Relaxed point defects in Sc4O4Se3 (Amm2)

Each is one defect in a periodic cell, named by the atoms that it adds and removes. Nearby atoms may have rearranged, and its site needn't be the most stable one. Unless it was free, the lattice is the bulk crystal's, which may come from another functional.

One interstitial He atom (HeO8Sc8Se6), relaxed in r2SCAN with the lattice free:
23
Lattice="-0.0008 7.427 0.0015 0.9163 5.5693 -6.2828 -8.5628 5.5695 7.5289" pbc="T T T"
Se -1.608 7.56 -3.608
Se -1.536 11.271 -3.616
He -3.768 14.99 -1.661
Sc -1.983 5.69 -1.388
Sc -1.986 9.431 -1.387
O 0.116 1.991 -1.083
O 0.113 5.702 -1.087
O -1.786 3.847 -0.385
O -1.77 7.559 -0.359
O -3.733 9.425 -0.21
O -3.735 13.121 -0.209
O -5.599 11.269 -0.061
O -5.598 14.989 -0.058
Sc -3.643 11.274 0.75
Sc -3.636 7.558 0.758
Sc -7.314 11.274 1.186
Sc -7.298 14.984 1.178
Se -5.174 7.453 2.959
Se -5.175 11.395 2.961
Se -7.77 9.409 3.384
Se -7.847 13.128 3.404
Sc -6.631 7.548 5.285
Sc -6.633 11.285 5.282
